Relaxed surfaces of BaS7Ta3 (P-6)

Miller indices refer to the conventional cell with roughly a = 5.8 Å, c = 8.3 Å. A slab's termination, or an adsorbate's site, needn't be the most stable one. Unless it was free, the lattice is the bulk crystal's, which may come from another functional.

A (0001) slab (2 Ba, 14 S and 6 Ta atoms, net moment 0.2 μB), relaxed in PBEsol with the first 8 atoms held:
22
Lattice="5.665 0 0 -2.8325 4.906 0 0 0 30.1199" pbc="T T F"
Ba 0 0 13.718
S 2.832 1.635 13.718
S 1.902 0.017 16.402
S 4.699 1.638 16.402
S 1.897 3.25 16.402
Ta 0.929 1.638 17.969
Ta -1.878 3.282 17.969
Ta 0.949 4.892 17.969
S 1.893 0.008 7.905
S 4.711 1.635 7.905
S 1.893 3.263 7.905
Ta 0.931 1.639 9.466
Ta -1.879 3.281 9.466
Ta 0.948 4.893 9.466
S 1.897 0.011 11.037
S 4.707 1.638 11.037
S 1.893 3.258 11.037
S 1.901 0.013 19.538
S 4.703 1.64 19.538
S 1.893 3.253 19.538
Ba 0 0 22.097
S 2.832 1.635 22.504
